Relaxed structures: Al0.1875Ga0.8125N/In0.125Ga0.875N on Al0.1875Ga0.8125N(0001)

Each layer is strained to the substrate's lattice, and an alloy is one quasirandom cell.

Bulk In0.125Ga0.875N, strained in its (0001) plane (In0.125Ga0.875N), relaxed in r2SCAN+rVV10:
{"group": "Cm", "cell": {"a": 10.971, "b": 6.334, "c": 10.607, "beta": 90.0}, "sites": [["Ga", "2a", 0.1655, 0.5, 0.1279], ["Ga", "2a", 0.1656, 0, 0.6273], ["Ga", "2a", 0.1676, 0, 0.124], ["Ga", "2a", 0.333, 0, 0.3753], ["Ga", "2a", 0.3341, 0, 0.8753], ["Ga", "2a", 0.3361, 0.5, 0.3705], ["Ga", "4b", 0.082, 0.2494, 0.8793], ["Ga", "4b", 0.0835, 0.246, 0.3699], ["Ga", "4b", 0.4168, 0.2469, 0.1271], ["Ga", "4b", 0.418, 0.2486, 0.6212], ["In", "2a", 0.1628, 0.5, 0.6171], ["In", "2a", 0.334, 0.5, 0.8737], ["N", "2a", 0.1569, 0.5, 0.9446], ["N", "2a", 0.1666, 0, 0.4405], ["N", "2a", 0.1669, 0.5, 0.4188], ["N", "2a", 0.1676, 0, 0.9394], ["N", "2a", 0.3323, 0, 0.1915], ["N", "2a", 0.3337, 0, 0.6879], ["N", "2a", 0.3343, 0.5, 0.1857], ["N", "2a", 0.3422, 0.5, 0.6763], ["N", "4b", 0.0778, 0.236, 0.6956], ["N", "4b", 0.0835, 0.247, 0.1872], ["N", "4b", 0.4181, 0.2491, 0.436], ["N", "4b", 0.4205, 0.2341, 0.9456]]}

A superlattice of the two layers (6 Al, 38 Ga, 4 In and 48 N atoms), relaxed in r2SCAN:
96
Lattice="6.334 0 0 -3.167 5.4854 0 0 0 31.3505" pbc="T T T"
N 3.167 3.613 0.608
N 1.592 0.939 0.676
N 4.742 0.939 0.676
N 0 3.618 0.827
Al 0 1.802 1.293
Al 3.167 1.828 1.273
Ga -1.607 4.568 1.323
Ga 1.607 4.568 1.323
N 0 1.805 3.175
N 3.167 1.869 3.176
N -1.629 4.546 3.262
N 1.63 4.546 3.262
Ga 1.587 0.916 3.847
Ga 4.747 0.915 3.847
Ga 0 3.638 3.837
Al 3.167 3.64 3.863
N 3.167 3.645 5.749
N 1.586 0.913 5.79
N 4.748 0.913 5.79
N 0 3.648 5.787
Ga 0 1.823 6.432
Ga 3.167 1.827 6.431
Ga -1.587 4.564 6.421
Ga 1.587 4.564 6.421
N 0 1.824 8.375
N 3.167 1.824 8.372
N -1.584 4.572 8.372
N 1.584 4.572 8.372
Ga 1.584 0.915 9.026
Ga 4.75 0.915 9.026
Ga 0 3.654 9.015
Ga 3.167 3.654 9.009
N 3.167 3.617 10.946
N 1.583 0.954 10.984
N 4.751 0.954 10.984
N 0 3.618 10.963
Al 0 1.828 11.579
Al 3.167 1.834 11.567
Ga -1.589 4.568 11.581
Ga 1.589 4.568 11.581
N 0 1.835 13.47
N 3.167 1.883 13.452
N -1.624 4.551 13.523
N 1.624 4.551 13.523
Ga 1.602 0.921 14.11
Ga 4.732 0.921 14.11
Al 3.167 3.649 14.136
Ga 0 3.671 14.136
N 1.683 0.875 16.035
N 4.651 0.875 16.035
N 3.167 3.648 16.045
N 0 3.763 16.07
Ga -1.597 4.585 16.725
Ga 1.597 4.585 16.725
In 0 1.816 16.798
Ga 3.167 1.831 16.763
N -1.678 4.635 18.675
N 1.678 4.635 18.675
N 3.167 1.83 18.755
N 0 1.736 18.89
Ga 3.167 3.671 19.399
Ga 1.594 0.903 19.46
Ga 4.74 0.903 19.46
In 0 3.707 19.495
N 1.59 0.9 21.425
N 4.744 0.9 21.425
N 3.167 3.659 21.379
N 0 3.657 21.601
Ga 0 1.802 22.11
Ga 3.167 1.834 22.063
Ga -1.608 4.57 22.119
Ga 1.608 4.57 22.119
N 3.167 1.843 24.013
N 0 1.821 24.072
N -1.602 4.571 24.059
N 1.602 4.571 24.059
Ga 1.603 0.914 24.687
Ga 4.731 0.914 24.687
Ga 3.167 3.649 24.726
Ga 0 3.672 24.683
N 1.684 0.875 26.613
N 4.65 0.875 26.613
N 0 3.767 26.631
N 3.167 3.65 26.685
Ga -1.588 4.591 27.315
Ga 1.588 4.591 27.315
In 0 1.821 27.369
Ga 3.167 1.822 27.353
N 3.167 1.826 29.339
N -1.676 4.641 29.266
N 1.676 4.641 29.266
N 0 1.733 29.465
Ga 3.167 3.668 29.978
Ga 1.595 0.908 30.052
Ga 4.739 0.908 30.052
In 0 3.704 30.073

A superlattice of the two layers (4 Al, 41 Ga, 3 In and 48 N atoms), relaxed in r2SCAN:
96
Lattice="6.334 0 0 -3.167 5.4854 0 0 0 31.3505" pbc="T T T"
N 0 1.81 0.631
N 3.167 1.869 0.633
N -1.631 4.549 0.665
N 1.631 4.549 0.665
Ga 1.587 0.911 1.278
Ga 4.747 0.911 1.278
Ga 0 3.65 1.259
Al 3.167 3.649 1.285
N 1.586 0.911 3.221
N 4.749 0.911 3.221
N 0 3.653 3.213
N 3.167 3.65 3.174
Ga 0 1.825 3.861
Ga 3.167 1.83 3.86
Ga -1.588 4.564 3.855
Ga 1.588 4.564 3.855
N 0 1.824 5.807
N 3.167 1.826 5.804
N -1.585 4.571 5.807
N 1.585 4.571 5.807
Ga 0 3.654 6.45
Ga 1.584 0.915 6.46
Ga 4.75 0.915 6.46
Ga 3.167 3.653 6.451
N 1.585 0.952 8.419
N 4.749 0.952 8.419
N 0 3.618 8.398
N 3.167 3.616 8.392
Al 0 1.827 9.008
Al 3.167 1.829 9.012
Ga -1.585 4.569 9.023
Ga 1.585 4.569 9.023
N 0 1.831 10.892
N 3.167 1.871 10.9
N -1.617 4.551 10.969
N 1.617 4.551 10.969
Ga 1.589 0.924 11.559
Ga 4.745 0.924 11.559
Al 3.167 3.646 11.564
Ga 0 3.651 11.586
N 1.591 0.922 13.502
N 4.743 0.922 13.502
N 3.167 3.644 13.451
N 0 3.654 13.539
Ga -1.605 4.577 14.137
Ga 1.605 4.577 14.137
Ga 0 1.811 14.151
Ga 3.167 1.835 14.169
N 0 1.723 16.08
N 3.167 1.83 16.138
N -1.678 4.624 16.07
N 1.677 4.624 16.07
Ga 1.575 0.91 16.786
Ga 4.759 0.91 16.786
In 0 3.661 16.827
Ga 3.167 3.667 16.784
N 3.167 3.662 18.748
N 1.578 0.913 18.759
N 4.756 0.913 18.759
N 0 3.657 18.937
Ga 3.167 1.833 19.403
Ga 0 1.81 19.472
Ga -1.605 4.58 19.458
Ga 1.605 4.58 19.458
N 0 1.823 21.43
N 3.167 1.84 21.357
N -1.6 4.576 21.4
N 1.6 4.576 21.4
Ga 1.604 0.915 22.038
Ga 4.729 0.916 22.038
Ga 0 3.677 22.031
Ga 3.167 3.651 22.062
N 1.684 0.874 23.966
N 4.65 0.874 23.966
N 3.167 3.649 24.025
N 0 3.767 23.979
In 0 1.822 24.721
Ga 3.167 1.824 24.704
Ga -1.588 4.588 24.664
Ga 1.588 4.588 24.664
N -1.674 4.633 26.615
N 1.674 4.633 26.615
N 3.167 1.826 26.694
N 0 1.733 26.821
Ga 3.167 3.669 27.335
Ga 1.595 0.901 27.397
Ga 4.739 0.9 27.397
In 0 3.702 27.44
N 3.167 3.655 29.32
N 1.594 0.895 29.365
N 4.74 0.895 29.365
N 0 3.658 29.546
Ga 0 1.797 30.035
Ga 3.167 1.83 30.017
Ga -1.609 4.568 30.066
Ga 1.609 4.568 30.066
